Relaxed structures: P63/mmc MnSb(10-10) on C2/m NbSb2(001)

3 cells of MnSb(10-10) on 4 of NbSb2(001), with [1-21-3] along [010]; the film is strained by +3.5% and +1.8% in the plane and −2.9% along its normal. The learned potential PET-MAD placed the film on the substrate, for up to three pairs of terminations. DFT then relaxed up to 6 Å on each side of the interface, with the rest of the substrate held and the rest of the film rigid, and the same atoms of each slab alone.

The interface (24 Mn, 16 Nb and 56 Sb atoms), relaxed in r2SCAN+rVV10:
96
Lattice="-7.3157 0 0 0 -10.2621 0 0 0 40.32" pbc="T T F"
Sb -5.489 -9.69 6.734
Sb -1.831 -9.69 6.734
Sb -3.66 -4.559 6.734
Sb -0.002 -4.559 6.734
Sb -3.659 -7.52 7.446
Sb -0.001 -7.52 7.446
Sb -5.487 -2.389 7.446
Sb -1.83 -2.389 7.446
Nb -5.486 -8.528 9.424
Nb -1.828 -8.528 9.424
Nb -3.657 -3.397 9.424
Nb 0.001 -3.397 9.424
Sb -5.486 -5.607 9.975
Sb -1.828 -5.607 9.975
Sb -3.657 -0.476 9.975
Sb 0 -0.476 9.975
Sb -3.658 -7.885 11.605
Sb 0 -7.885 11.605
Sb -5.487 -2.754 11.605
Sb -1.829 -2.754 11.605
Nb -5.487 -10.086 12.185
Nb -1.829 -10.086 12.185
Nb -3.658 -4.955 12.185
Nb 0 -4.955 12.185
Sb -5.487 -5.851 14.17
Sb -1.829 -5.851 14.17
Sb -3.658 -0.72 14.17
Sb 0 -0.72 14.17
Sb -5.487 -8.606 14.684
Sb -1.829 -8.606 14.684
Sb -3.658 -3.475 14.684
Sb 0 -3.475 14.684
Nb -3.688 -9.505 16.64
Nb -7.287 -9.538 16.688
Nb -1.824 -4.365 16.719
Nb -5.49 -4.35 16.678
Sb -3.665 -6.578 17.029
Sb -7.253 -6.486 17.125
Sb -5.431 -1.439 17.305
Sb -1.807 -1.454 17.422
Sb -1.835 -8.557 18.533
Sb -5.625 -8.817 18.83
Sb -3.85 -4.412 18.94
Sb -0.035 -3.526 18.899
Nb -1.577 -5.877 19.404
Nb -3.655 -0.327 19.449
Nb -6.501 -0.999 20.049
Nb -3.773 -7.421 20.378
Sb -6.416 -6.178 20.837
Sb -4.212 -2.523 21.032
Sb -1.463 -9.653 21.182
Mn -6.195 -8.771 21.816
Mn -6.566 -3.541 21.933
Mn -4.037 -5.174 21.965
Mn -1.418 -7.068 22.07
Mn -1.613 -1.922 22.051
Mn -3.936 -0.03 22.213
Sb -1.564 -4.488 23.058
Sb -6.437 -1 23.112
Sb -3.941 -7.748 23.205
Sb -0.199 -7.881 24.348
Sb -5.24 -4.409 24.357
Sb -2.743 -1.031 24.439
Mn -2.699 -8.697 25.489
Mn -5.172 -6.964 25.509
Mn -0.324 -5.295 25.478
Mn -2.753 -3.6 25.485
Mn -5.193 -1.875 25.492
Mn -0.299 -0.152 25.497
Sb -5.175 -9.564 26.669
Sb -2.737 -6.143 26.669
Sb -0.298 -2.723 26.669
Sb -1.517 -9.564 27.825
Sb -6.395 -6.143 27.825
Sb -3.956 -2.723 27.825
Mn -6.395 -8.709 28.982
Mn -1.518 -6.998 28.982
Mn -3.956 -5.288 28.982
Mn -6.395 -3.578 28.982
Mn -1.518 -1.867 28.982
Mn -3.956 -0.157 28.982
Sb -3.956 -7.854 30.138
Sb -1.518 -4.433 30.138
Sb -6.395 -1.012 30.138
Sb -0.298 -7.854 31.295
Sb -5.175 -4.433 31.295
Sb -2.737 -1.012 31.295
Mn -2.737 -8.709 32.451
Mn -5.175 -6.998 32.451
Mn -0.298 -5.288 32.451
Mn -2.737 -3.578 32.451
Mn -5.175 -1.867 32.451
Mn -0.298 -0.157 32.451
Sb -5.175 -9.564 33.608
Sb -2.737 -6.143 33.608
Sb -0.298 -2.723 33.608

The strained slab of P63/mmc MnSb(10-10) alone (24 Mn and 24 Sb atoms), relaxed in r2SCAN+rVV10:
48
Lattice="-7.3157 0 0 0 -10.2621 0 0 0 25.92" pbc="T T F"
Sb -1.311 -9.607 6.623
Sb -6.188 -6.186 6.623
Sb -3.749 -2.765 6.623
Mn -6.25 -8.705 7.806
Mn -1.249 -7.088 7.806
Mn -3.811 -5.284 7.806
Mn -6.126 -3.667 7.806
Mn -1.373 -1.864 7.806
Mn -3.687 -0.246 7.806
Sb -3.749 -7.897 8.765
Sb -1.311 -4.476 8.765
Sb -6.188 -1.055 8.765
Sb -0.092 -7.896 10.188
Sb -4.969 -4.476 10.188
Sb -2.53 -1.055 10.188
Mn -2.552 -8.737 11.207
Mn -4.947 -7.056 11.207
Mn -0.113 -5.317 11.207
Mn -2.509 -3.635 11.207
Mn -4.99 -1.896 11.207
Mn -0.07 -0.215 11.207
Sb -4.969 -9.607 12.382
Sb -2.53 -6.186 12.382
Sb -0.092 -2.765 12.382
Sb -1.311 -9.607 13.538
Sb -6.188 -6.186 13.538
Sb -3.75 -2.765 13.538
Mn -6.188 -8.752 14.695
Mn -1.311 -7.041 14.695
Mn -3.75 -5.331 14.695
Mn -6.188 -3.621 14.695
Mn -1.311 -1.91 14.695
Mn -3.75 -0.2 14.695
Sb -3.75 -7.896 15.851
Sb -1.311 -4.476 15.851
Sb -6.188 -1.055 15.851
Sb -0.092 -7.896 17.008
Sb -4.969 -4.476 17.008
Sb -2.53 -1.055 17.008
Mn -2.53 -8.752 18.165
Mn -4.969 -7.041 18.165
Mn -0.092 -5.331 18.165
Mn -2.53 -3.621 18.165
Mn -4.969 -1.91 18.165
Mn -0.092 -0.2 18.165
Sb -4.969 -9.607 19.321
Sb -2.53 -6.186 19.321
Sb -0.092 -2.765 19.321

The interface (24 Mn, 16 Nb and 56 Sb atoms), relaxed in r2SCAN+rVV10:
96
Lattice="-7.3157 0 0 0 -10.2621 0 0 0 40.96" pbc="T T F"
Sb -3.664 -7.571 6.599
Sb -0.006 -7.571 6.599
Sb -5.493 -2.44 6.599
Sb -1.835 -2.44 6.599
Nb -5.488 -8.484 8.489
Nb -1.83 -8.484 8.489
Nb -3.659 -3.353 8.489
Nb -0.002 -3.353 8.489
Sb -5.486 -5.586 8.959
Sb -1.829 -5.586 8.959
Sb -3.658 -0.455 8.959
Sb 0 -0.455 8.959
Sb -3.659 -7.856 10.66
Sb -0.001 -7.856 10.66
Sb -5.488 -2.725 10.66
Sb -1.83 -2.725 10.66
Nb -5.488 -10.082 11.21
Nb -1.83 -10.082 11.21
Nb -3.659 -4.951 11.21
Nb -0.001 -4.951 11.21
Sb -5.487 -5.851 13.191
Sb -1.829 -5.851 13.191
Sb -3.658 -0.72 13.191
Sb 0 -0.72 13.191
Sb -5.487 -8.606 13.705
Sb -1.829 -8.606 13.705
Sb -3.658 -3.475 13.705
Sb 0 -3.475 13.705
Nb -7.307 -9.519 15.697
Nb -3.666 -9.505 15.723
Nb -5.481 -4.363 15.712
Nb -1.833 -4.359 15.684
Sb -7.29 -6.581 16.219
Sb -3.687 -6.571 16.187
Sb -5.519 -1.429 16.324
Sb -1.803 -1.436 16.307
Sb -5.509 -8.836 17.893
Sb -1.798 -8.837 17.851
Sb -7.312 -3.653 17.887
Sb -3.652 -3.706 17.896
Nb -1.82 -5.865 18.265
Nb -5.495 -5.877 18.416
Nb -3.642 -0.83 18.471
Nb -0.029 -0.764 18.627
Sb -3.528 -6.991 20.04
Sb -5.49 -2.009 20.289
Sb -0.246 -6.301 20.374
Sb -3.64 -9.698 20.8
Sb -1.85 -2.01 20.768
Sb -7.15 -9.197 21.26
Sb -5.019 -5.281 21.581
Mn -2.043 -4.745 22.275
Mn -6.983 -1.368 22.629
Mn -4.46 -2.876 22.66
Mn -2.013 -9.95 22.835
Mn -4.748 -8.232 22.752
Mn -7.082 -6.631 22.939
Sb -2.245 -7.328 23.798
Sb -7.073 -3.885 23.788
Sb -4.542 -0.501 23.939
Sb -3.271 -3.929 24.918
Sb -0.865 -0.559 25.084
Sb -5.793 -7.373 25.152
Mn -5.77 -4.757 26.134
Mn -5.778 -9.936 26.232
Mn -0.954 -8.214 26.16
Mn -3.333 -6.467 26.18
Mn -0.905 -3.112 26.202
Mn -3.343 -1.399 26.223
Sb -3.339 -9.079 27.372
Sb -0.9 -5.658 27.372
Sb -5.777 -2.237 27.372
Sb -6.997 -9.079 28.528
Sb -4.558 -5.658 28.528
Sb -2.119 -2.237 28.528
Mn -2.119 -9.934 29.685
Mn -4.558 -8.223 29.685
Mn -6.997 -6.513 29.685
Mn -2.119 -4.803 29.685
Mn -4.558 -3.092 29.685
Mn -6.997 -1.382 29.685
Sb -2.119 -7.368 30.841
Sb -6.997 -3.947 30.841
Sb -4.558 -0.527 30.841
Sb -5.777 -7.368 31.998
Sb -3.339 -3.947 31.998
Sb -0.9 -0.527 31.998
Mn -5.777 -9.934 33.154
Mn -0.9 -8.223 33.154
Mn -3.339 -6.513 33.154
Mn -5.777 -4.803 33.154
Mn -0.9 -3.092 33.154
Mn -3.339 -1.382 33.154
Sb -3.339 -9.079 34.311
Sb -0.9 -5.658 34.311
Sb -5.777 -2.237 34.311

The interface (24 Mn, 16 Nb and 56 Sb atoms), relaxed in r2SCAN+rVV10:
96
Lattice="-7.3157 0 0 0 -10.2621 0 0 0 40.96" pbc="T T F"
Sb -5.49 -9.863 6.829
Sb -1.832 -9.863 6.829
Nb -3.658 -7.701 6.783
Nb 0 -7.701 6.783
Sb -3.661 -4.732 6.829
Sb -0.003 -4.732 6.829
Nb -5.487 -2.57 6.783
Nb -1.829 -2.57 6.783
Sb -5.486 -6.905 8.735
Sb -1.828 -6.905 8.735
Sb -3.657 -1.774 8.735
Sb 0.001 -1.774 8.735
Nb -3.658 -9.152 9.184
Nb 0 -9.152 9.184
Nb -5.487 -4.021 9.184
Nb -1.829 -4.021 9.184
Sb -5.487 -10.047 11.21
Sb -1.829 -10.047 11.21
Sb -3.658 -4.915 11.21
Sb 0 -4.915 11.21
Sb -3.658 -7.67 11.724
Sb 0 -7.67 11.724
Sb -5.487 -2.539 11.724
Sb -1.829 -2.539 11.724
Nb -5.487 -8.567 13.708
Nb -1.829 -8.567 13.708
Nb -3.658 -3.436 13.708
Nb 0 -3.436 13.708
Sb -5.436 -5.628 14.232
Sb -1.857 -5.625 14.3
Sb -3.667 -0.494 14.259
Sb -0.011 -0.514 14.252
Sb -0.033 -7.883 15.906
Sb -5.51 -2.734 15.882
Sb -1.817 -2.735 15.908
Sb -3.635 -7.876 15.953
Nb -7.245 -5.016 16.33
Nb -5.536 -10.061 16.398
Nb -1.815 -10.105 16.402
Nb -3.692 -4.892 16.538
Sb -5.504 -6.482 18.185
Sb -3.675 -0.725 18.259
Sb -0.039 -0.26 18.533
Sb -1.48 -4.943 18.56
Sb -4.302 -3.43 18.96
Sb -7.144 -2.812 19.989
Sb -3.992 -9.282 20.446
Sb -2.158 -6.929 20.441
Sb -0.601 -9.805 21.448
Sb -5.71 -6.278 21.382
Sb -3.169 -3.01 21.61
Mn -5.564 -8.868 22.599
Mn -0.672 -7.243 22.648
Mn -3.238 -5.592 22.581
Mn -5.676 -3.774 22.561
Mn -0.687 -2.079 22.556
Mn -3.092 -0.37 22.604
Sb -0.751 -4.667 23.678
Sb -5.584 -1.21 23.665
Sb -3.125 -8.096 23.794
Sb -4.41 -4.682 24.934
Sb -1.915 -1.262 24.926
Sb -6.806 -8.091 24.963
Mn -1.931 -8.966 26.11
Mn -4.373 -7.236 26.11
Mn -6.836 -5.521 26.075
Mn -1.952 -3.825 26.071
Mn -4.383 -2.103 26.055
Mn -6.802 -0.409 26.061
Sb -4.377 -9.807 27.265
Sb -1.939 -6.386 27.265
Sb -6.816 -2.965 27.265
Sb -0.72 -9.807 28.422
Sb -5.597 -6.386 28.422
Sb -3.158 -2.965 28.422
Mn -5.597 -8.951 29.578
Mn -0.72 -7.241 29.578
Mn -3.158 -5.531 29.578
Mn -5.597 -3.82 29.578
Mn -0.72 -2.11 29.578
Mn -3.158 -0.4 29.578
Sb -3.158 -8.096 30.735
Sb -0.72 -4.676 30.735
Sb -5.597 -1.255 30.735
Sb -6.816 -8.096 31.891
Sb -4.377 -4.676 31.891
Sb -1.939 -1.255 31.891
Mn -1.939 -8.951 33.048
Mn -4.377 -7.241 33.048
Mn -6.816 -5.531 33.048
Mn -1.939 -3.82 33.048
Mn -4.377 -2.11 33.048
Mn -6.816 -0.4 33.048
Sb -4.377 -9.807 34.204
Sb -1.939 -6.386 34.204
Sb -6.816 -2.965 34.204
